Relaxed structures from a DFT study of rutile TiO2 with 2 Al for Ti and 1 O vacancy in 8 formula units; lowest arrangement found, (101) film clamped to the lattice of RuO2

They can include metastable forms, forms that only their symmetry keeps from distorting, and reference structures, such as a clean host or a free molecule. Many lattices were held, and may come from another functional. Learned potentials proposed many of the starting structures, and made any amorphous part.

A crystal, started in the rutile structure (2 Al, 15 O and 6 Ti atoms), relaxed in PBEsol while clamped as a (101) film:
23
Lattice="4.6467 4.5356 -0.1083 4.4978 -4.3969 -0.1396 -4.8059 -0.0807 -5.7852" pbc="T T T"
O -3.371 1.201 -5.798
Al 2.048 2.09 -4.841
O 3.52 0.922 -4.67
O 0.808 3.487 -4.593
Al 2.093 -2.272 -4.524
O 0.704 -0.954 -4.505
O -1.028 0.796 -4.443
O 3.041 -1.357 -3.18
Ti 4.384 -0.067 -3.206
O 1.538 1.5 -3.165
O 1.241 -3.192 -3.143
Ti 0.224 0.241 -3.104
O 3.616 -3.607 -1.768
O 5.408 -0.899 -1.757
Ti 2.077 -2.403 -1.734
O 0.818 -0.902 -1.677
O 3.642 0.912 -1.699
Ti 2.189 2.108 -1.357
O 5.963 1.315 -0.348
O 3.134 -1.381 -0.195
Ti 4.46 -0.115 -0.175
Ti 4.585 4.394 -0.186
O 3.205 3.085 -0.116

A crystal, started in the rutile structure (2 Al, 15 O and 6 Ti atoms), relaxed in r2SCAN+rVV10 while clamped as a (101) film:
23
Lattice="4.6317 4.5293 -0.1145 4.4982 -4.403 -0.1482 -4.7856 -0.0791 -5.7852" pbc="T T T"
O -3.352 1.205 -5.806
Al 2.054 2.086 -4.846
O 3.52 0.918 -4.681
O 0.819 3.483 -4.595
Al 2.101 -2.282 -4.534
O 0.714 -0.964 -4.512
O -1.027 0.789 -4.448
O 1.252 -3.193 -3.153
O 3.043 -1.368 -3.193
Ti 4.39 -0.069 -3.223
O 1.534 1.493 -3.177
Ti 0.223 0.23 -3.112
O 3.615 -3.62 -1.777
O 5.407 -0.906 -1.766
Ti 2.086 -2.401 -1.738
O 0.814 -0.911 -1.678
O 3.64 0.91 -1.709
Ti 2.19 2.109 -1.367
O 5.953 1.31 -0.348
O 3.129 -1.388 -0.2
Ti 4.458 -0.117 -0.184
Ti 4.571 4.388 -0.191
O 3.196 3.078 -0.106

A crystal, started in the rutile structure (2 Al, 15 O and 6 Ti atoms), relaxed in LDA while clamped as a (101) film:
23
Lattice="4.5992 4.4925 -0.1172 4.4684 -4.3683 -0.1454 -4.7599 -0.075 -5.7333" pbc="T T T"
O -3.344 1.187 -5.745
Al 2.034 2.071 -4.806
O 3.492 0.912 -4.641
O 0.801 3.454 -4.557
Al 2.081 -2.262 -4.491
O 0.702 -0.955 -4.473
O -1.022 0.789 -4.408
O 3.018 -1.352 -3.157
Ti 4.365 -0.061 -3.195
O 1.236 -3.174 -3.118
Ti 0.219 0.23 -3.083
O 1.526 1.483 -3.143
O 3.592 -3.586 -1.76
O 5.365 -0.903 -1.752
Ti 2.081 -2.37 -1.721
O 0.808 -0.903 -1.664
O 3.612 0.902 -1.692
Ti 2.166 2.085 -1.354
O 5.906 1.29 -0.356
O 3.105 -1.376 -0.212
Ti 4.434 -0.108 -0.189
Ti 4.539 4.355 -0.199
O 3.17 3.055 -0.115
